Relaxed structures from a DFT study of OH adsorbed on fluorinated bixbyite In2O3(111), with 3.4 bridging F per nm²

They can include metastable forms and reference structures, such as a clean host or a free molecule. Learned potentials proposed many of the starting structures, and made any amorphous part.

A slab (F12HIn48O67, net moment 1 μB), relaxed in r2SCAN+rVV10 with the first 43 atoms held:
128
Lattice="14.3236 0 0 -7.1618 12.4046 0 0 0 26" pbc="T T F"
F 4.151 0.143 5.001
F 12.12 3.526 5
F 5.206 8.733 5
F -0.077 6.39 5.285
F 1.662 9.144 5.285
F -1.592 9.274 5.285
O 3.451 6.006 5.653
O -3.689 6.41 5.653
O 0.231 12.391 5.653
O 8.844 3.03 5.839
O 5.36 3.228 5.839
O 7.274 6.145 5.839
O 10.521 0.148 5.889
O 2.026 3.216 5.889
O 8.93 9.039 5.889
In -1.907 5.341 6.19
In 3.485 8.084 6.189
In -1.586 11.382 6.19
In 3.672 1.929 6.34
In 7.034 1.99 6.258
In 10.812 2.217 6.339
In 9.079 5.097 6.258
In 5.365 5.315 6.258
In 6.994 8.256 6.339
In -0.003 8.269 6.433
In 1.715 5.209 6.535
In -3.512 8.311 6.535
In 1.789 11.287 6.535
In 0.351 2.24 6.654
In -5.401 10.977 6.654
In 5.042 11.591 6.654
O 1.878 0.639 6.799
O 12.827 1.309 6.797
O 6.772 10.455 6.797
O -0.246 4.362 7.107
O 3.502 10.012 7.106
O -3.265 10.432 7.107
O 5.278 0.785 7.202
O 11.001 4.179 7.202
O 5.2 7.438 7.201
O -1.668 7.31 7.318
O 1.661 7.307 7.317
O -0.001 10.191 7.318
O 7.315 2.24 8.328
O 5.449 4.942 8.328
O 8.71 5.204 8.325
O 10.556 1.844 8.537
O 3.48 2.337 8.534
O 7.446 8.219 8.535
O 1.935 4.871 8.707
O -3.912 8.292 8.705
O 1.972 11.638 8.71
O 0.295 2.034 8.838
O -5.563 11.138 8.834
O 5.257 11.649 8.837
In 2.057 0.869 9.154
In 5.423 1.277 9.209
In 12.543 1.354 9.156
In 10.494 4.046 9.208
In 5.579 7.068 9.201
In 6.878 10.187 9.156
In -0.002 4.156 9.335
In -3.58 10.333 9.314
In 3.57 10.331 9.325
In 7.16 4.128 9.368
In 1.792 6.925 9.43
In 8.76 1.2 9.466
In 3.826 4.205 9.461
In 8.902 6.978 9.456
In -2.065 7.397 9.479
In 0.276 10.482 9.478
O -0.286 6.268 9.822
O 1.895 9.016 9.807
O -1.606 9.543 9.786
O -1.923 3.398 9.934
O 5.182 9.037 9.936
O -3.264 12.375 9.934
O 6.882 0.043 10.128
O 10.826 5.929 10.11
O 3.774 6.414 10.107
O 5.6 3.033 10.379
O 8.886 3.321 10.381
O 6.991 6.026 10.379
O 1.663 0.978 11.296
O 12.653 0.964 11.3
O 7.16 10.485 11.299
O 9.128 0.839 11.466
O 3.349 4.069 11.472
O 9.013 7.479 11.458
O -3.894 10.219 11.517
O 3.618 10.647 11.534
O 0.251 3.963 11.552
O 1.617 6.89 11.694
O -1.924 7.63 11.777
O 0.376 10.197 11.816
In -0.376 6.075 12.044
In 2.09 9.061 12.026
In -1.767 9.683 11.979
In -1.716 3.068 12.104
In 5.356 9.404 12.105
In -3.668 12.35 12.102
In 0 0.008 12.165
In 3.598 6.038 12.303
In 10.63 6.342 12.312
In 0.175 12.401 12.322
In 10.841 0.176 12.447
In 1.896 2.939 12.442
In 8.736 9.3 12.439
In 8.963 2.949 12.462
In 5.251 3.138 12.461
In 7.296 6.285 12.456
O -2.064 5.048 12.741
O -1.777 11.624 12.743
O 3.794 8.119 12.769
O 7.06 2.099 12.879
O 8.958 5.044 12.873
O 5.501 5.21 12.882
O 3.656 1.845 13.019
O 10.89 2.245 13.016
O 6.914 8.304 13.003
F 0.069 1.89 13.331
F -5.561 11.42 13.324
F 5.501 11.516 13.328
F 2.206 4.845 13.644
O 0.547 7.344 13.591
F -4.162 8.14 13.637
F 1.95 11.902 13.639
H 1.144 6.754 14.087

A slab (F12HIn48O67, net moment 1 μB), relaxed in r2SCAN+rVV10 with the first 43 atoms held:
128
Lattice="14.3236 0 0 -7.1618 12.4046 0 0 0 26" pbc="T T F"
F 4.151 0.143 5.001
F 12.12 3.526 5
F 5.206 8.733 5
F -0.077 6.39 5.285
F 1.662 9.144 5.285
F -1.592 9.274 5.285
O 3.451 6.006 5.653
O -3.689 6.41 5.653
O 0.231 12.391 5.653
O 8.844 3.03 5.839
O 5.36 3.228 5.839
O 7.274 6.145 5.839
O 10.521 0.148 5.889
O 2.026 3.216 5.889
O 8.93 9.039 5.889
In -1.907 5.341 6.19
In 3.485 8.084 6.189
In -1.586 11.382 6.19
In 3.672 1.929 6.34
In 7.034 1.99 6.258
In 10.812 2.217 6.339
In 9.079 5.097 6.258
In 5.365 5.315 6.258
In 6.994 8.256 6.339
In -0.003 8.269 6.433
In 1.715 5.209 6.535
In -3.512 8.311 6.535
In 1.789 11.287 6.535
In 0.351 2.24 6.654
In -5.401 10.977 6.654
In 5.042 11.591 6.654
O 1.878 0.639 6.799
O 12.827 1.309 6.797
O 6.772 10.455 6.797
O -0.246 4.362 7.107
O 3.502 10.012 7.106
O -3.265 10.432 7.107
O 5.278 0.785 7.202
O 11.001 4.179 7.202
O 5.2 7.438 7.201
O -1.668 7.31 7.318
O 1.661 7.307 7.317
O -0.001 10.191 7.318
O 7.319 2.26 8.313
O 5.457 4.939 8.314
O 8.707 5.211 8.313
O 10.561 1.848 8.534
O 3.479 2.333 8.535
O 7.438 8.222 8.536
O 1.936 4.867 8.707
O -3.919 8.292 8.702
O 1.976 11.647 8.705
O 0.297 2.034 8.843
O -5.555 11.127 8.842
O 5.248 11.645 8.844
In 2.054 0.858 9.16
In 5.415 1.298 9.2
In 12.548 1.353 9.165
In 10.489 4.04 9.202
In 5.579 7.064 9.201
In 6.872 10.191 9.164
In -0.006 4.17 9.35
In -3.555 10.32 9.346
In 7.164 4.135 9.352
In 3.832 4.209 9.442
In 8.893 6.98 9.448
In 3.548 10.32 9.353
In 8.759 1.211 9.451
In 1.792 6.906 9.469
In -2.081 7.396 9.468
In 0.275 10.511 9.465
O -0.318 6.267 9.818
O 1.89 8.996 9.821
O -1.583 9.546 9.812
O -1.931 3.405 9.937
O 5.172 9.027 9.939
O -3.255 12.373 9.93
O 6.891 0.113 10.106
O 10.778 5.916 10.111
O 3.811 6.366 10.119
O 5.603 3.054 10.367
O 8.878 3.333 10.372
O 6.998 6.022 10.373
O 1.679 0.953 11.311
O 12.666 0.979 11.31
O 7.144 10.48 11.309
O 9.159 0.885 11.457
O 3.353 4.029 11.461
O 8.977 7.491 11.455
O -3.863 10.205 11.549
O 0.25 3.958 11.553
O 3.604 10.646 11.557
O 1.593 6.815 11.672
O -2.055 7.618 11.671
O 0.448 10.373 11.667
In -1.688 3.114 12.102
In -0.369 6.223 12.072
In 1.954 8.984 12.074
In 5.305 9.395 12.104
In -1.604 9.615 12.066
In -3.631 12.303 12.085
In -0.001 0.001 12.176
In 7.354 0.044 12.3
In 3.519 6.026 12.32
In 10.613 6.348 12.311
In 10.856 0.182 12.444
In 1.873 2.916 12.439
In 8.981 2.967 12.448
In 5.273 3.168 12.444
In 7.275 6.287 12.446
In 8.738 9.317 12.439
O -2.012 5.113 12.766
O 3.737 8.109 12.772
O -1.734 11.603 12.761
O 7.073 2.131 12.872
O 8.949 5.058 12.874
O 5.468 5.231 12.875
O 3.695 1.836 12.963
O 10.912 2.283 12.999
O 6.892 8.304 12.986
O 0.002 8.269 13.271
F -5.575 11.4 13.344
F 5.496 11.54 13.348
F 0.101 1.872 13.356
F 2.255 4.705 13.66
F -4.214 8.104 13.659
F 1.951 11.994 13.657
H 0.004 8.267 14.235

A slab (F12HIn48O67, net moment 1 μB), relaxed in r2SCAN+rVV10 with the first 43 atoms held:
128
Lattice="14.3236 0 0 -7.1618 12.4046 0 0 0 26" pbc="T T F"
F 4.151 0.143 5.001
F 12.12 3.526 5
F 5.206 8.733 5
F -0.077 6.39 5.285
F 1.662 9.144 5.285
F -1.592 9.274 5.285
O 3.451 6.006 5.653
O -3.689 6.41 5.653
O 0.231 12.391 5.653
O 8.844 3.03 5.839
O 5.36 3.228 5.839
O 7.274 6.145 5.839
O 10.521 0.148 5.889
O 2.026 3.216 5.889
O 8.93 9.039 5.889
In -1.907 5.341 6.19
In 3.485 8.084 6.189
In -1.586 11.382 6.19
In 3.672 1.929 6.34
In 7.034 1.99 6.258
In 10.812 2.217 6.339
In 9.079 5.097 6.258
In 5.365 5.315 6.258
In 6.994 8.256 6.339
In -0.003 8.269 6.433
In 1.715 5.209 6.535
In -3.512 8.311 6.535
In 1.789 11.287 6.535
In 0.351 2.24 6.654
In -5.401 10.977 6.654
In 5.042 11.591 6.654
O 1.878 0.639 6.799
O 12.827 1.309 6.797
O 6.772 10.455 6.797
O -0.246 4.362 7.107
O 3.502 10.012 7.106
O -3.265 10.432 7.107
O 5.278 0.785 7.202
O 11.001 4.179 7.202
O 5.2 7.438 7.201
O -1.668 7.31 7.318
O 1.661 7.307 7.317
O -0.001 10.191 7.318
O 7.314 2.256 8.329
O 5.481 4.963 8.34
O 8.732 5.223 8.349
O 10.547 1.835 8.529
O 3.489 2.373 8.522
O 7.459 8.22 8.548
O 1.94 4.877 8.71
O -3.913 8.282 8.705
O 1.953 11.611 8.708
O 0.29 2.025 8.828
O -5.568 11.158 8.813
O 5.248 11.647 8.83
In 2.068 0.886 9.136
In 12.536 1.346 9.143
In 6.885 10.195 9.147
In 5.434 1.31 9.202
In 10.493 4.041 9.206
In 5.592 7.072 9.211
In -0.001 4.137 9.306
In 3.564 10.32 9.308
In -3.569 10.357 9.277
In 8.747 1.163 9.432
In 7.182 4.156 9.391
In 3.84 4.235 9.461
In 1.789 6.916 9.474
In 8.914 7.003 9.521
In -2.061 7.4 9.475
In 0.233 10.45 9.501
O -0.297 6.243 9.787
O 1.881 9.015 9.8
O -1.64 9.513 9.843
O 3.91 0.017 9.891
O -1.931 3.386 9.935
O 5.186 9.043 9.924
O 6.868 0.028 10.115
O 10.842 5.918 10.129
O 3.78 6.431 10.12
O 5.625 3.06 10.387
O 8.891 3.267 10.37
O 7.042 6.079 10.422
O 12.649 0.943 11.282
O 1.664 1.007 11.28
O 7.159 10.502 11.281
O 9.124 0.742 11.434
O -3.981 10.324 11.369
O 0.269 3.924 11.5
O 3.369 4.097 11.472
O 3.621 10.629 11.515
O 9.127 7.51 11.561
O 1.505 6.947 11.823
O -1.876 7.563 11.835
O 0.32 10.147 11.861
In -0.334 6.005 11.97
In 2.087 9.069 11.988
In 0.009 0.015 12.141
In -1.697 3.016 12.097
In 5.37 9.403 12.087
In -1.978 9.626 12.094
In -3.664 12.39 12.056
In 3.537 6.056 12.321
In -3.619 6.279 12.31
In 0.127 12.304 12.307
In 10.857 0.121 12.446
In 8.944 2.704 12.413
In 1.916 2.943 12.431
In 8.78 9.379 12.447
In 5.265 3.171 12.462
O 8.918 4.826 12.491
In 7.333 6.35 12.527
O -1.835 11.597 12.743
O -1.994 4.994 12.775
O 3.799 8.126 12.75
O 7.022 2.005 12.876
O 5.525 5.246 12.894
O 3.679 1.863 13
O 10.895 2.183 13.019
O 6.955 8.375 13.008
F 0.029 1.899 13.309
F -5.571 11.472 13.321
F 5.503 11.504 13.321
F -3.678 8.972 13.523
F 2.189 4.755 13.639
F 1.952 11.895 13.641
O 9.253 6.428 14.009
H 9.357 5.832 14.762

A slab (F12HIn48O67, net moment 1 μB), relaxed in r2SCAN+rVV10 with the first 43 atoms held:
128
Lattice="14.3236 0 0 -7.1618 12.4046 0 0 0 26" pbc="T T F"
F 4.151 0.143 5.001
F 12.12 3.526 5
F 5.206 8.733 5
F -0.077 6.39 5.285
F 1.662 9.144 5.285
F -1.592 9.274 5.285
O 3.451 6.006 5.653
O -3.689 6.41 5.653
O 0.231 12.391 5.653
O 8.844 3.03 5.839
O 5.36 3.228 5.839
O 7.274 6.145 5.839
O 10.521 0.148 5.889
O 2.026 3.216 5.889
O 8.93 9.039 5.889
In -1.907 5.341 6.19
In 3.485 8.084 6.189
In -1.586 11.382 6.19
In 3.672 1.929 6.34
In 7.034 1.99 6.258
In 10.812 2.217 6.339
In 9.079 5.097 6.258
In 5.365 5.315 6.258
In 6.994 8.256 6.339
In -0.003 8.269 6.433
In 1.715 5.209 6.535
In -3.512 8.311 6.535
In 1.789 11.287 6.535
In 0.351 2.24 6.654
In -5.401 10.977 6.654
In 5.042 11.591 6.654
O 1.878 0.639 6.799
O 12.827 1.309 6.797
O 6.772 10.455 6.797
O -0.246 4.362 7.107
O 3.502 10.012 7.106
O -3.265 10.432 7.107
O 5.278 0.785 7.202
O 11.001 4.179 7.202
O 5.2 7.438 7.201
O -1.668 7.31 7.318
O 1.661 7.307 7.317
O -0.001 10.191 7.318
O 7.314 2.25 8.327
O 5.454 4.943 8.325
O 8.719 5.216 8.325
O 10.556 1.847 8.533
O 3.479 2.339 8.537
O 7.443 8.223 8.537
O 1.933 4.871 8.705
O -3.906 8.296 8.712
O 1.972 11.649 8.705
O 0.293 2.017 8.835
O -5.556 11.132 8.839
O 5.247 11.644 8.838
In 2.059 0.862 9.159
In 5.407 1.303 9.202
In 12.538 1.348 9.156
In 10.501 4.058 9.207
In 5.567 7.068 9.208
In 6.875 10.188 9.158
In -0.001 4.137 9.315
In -3.569 10.329 9.334
In 3.557 10.324 9.335
In 7.163 4.14 9.366
In 0.263 10.502 9.422
In 8.766 1.216 9.461
In 3.824 4.222 9.458
In 1.782 6.919 9.476
In 8.899 6.988 9.464
In -2.061 7.402 9.479
O -0.305 6.241 9.782
O 1.868 9.023 9.82
O -1.59 9.54 9.82
O -1.928 3.392 9.934
O 5.174 9.042 9.938
O -3.255 12.374 9.937
O 6.881 0.072 10.109
O 10.831 5.936 10.123
O 3.77 6.415 10.114
O 5.605 3.045 10.38
O 8.891 3.339 10.378
O 6.998 6.036 10.38
O 1.664 0.957 11.302
O 12.643 0.953 11.299
O 7.156 10.479 11.3
O 9.124 0.881 11.472
O 0.256 3.923 11.518
O 3.334 4.069 11.46
O 9.023 7.491 11.464
O -3.863 10.214 11.544
O 3.596 10.644 11.552
O 0.427 10.415 11.67
O 1.507 6.924 11.771
O -1.882 7.619 11.789
In -0.351 6.035 11.976
In 2.062 9.047 12.043
In -1.713 9.668 12.043
In -1.702 3.055 12.102
In 5.347 9.39 12.107
In -3.651 12.338 12.106
In 7.153 12.401 12.166
In 7.298 0.12 12.313
In 3.505 6.042 12.314
In 10.65 6.357 12.317
In 10.824 0.175 12.448
In 1.899 2.914 12.439
In 8.744 9.305 12.447
In 8.983 2.988 12.46
In 5.227 3.186 12.456
In 7.28 6.294 12.46
O -2.022 5.054 12.745
O 3.79 8.108 12.756
O -1.752 11.626 12.77
O 7.059 2.177 12.888
O 8.968 5.072 12.879
O 5.466 5.247 12.873
O 3.678 1.834 13.002
O 10.896 2.251 13.021
O 6.92 8.313 13.013
F 0.055 1.879 13.327
F -5.569 11.408 13.333
F 5.485 11.52 13.332
O 0.279 9.094 13.446
F 2.189 4.732 13.638
F -4.127 8.142 13.639
F 1.876 11.915 13.645
H 0.416 9.824 14.072
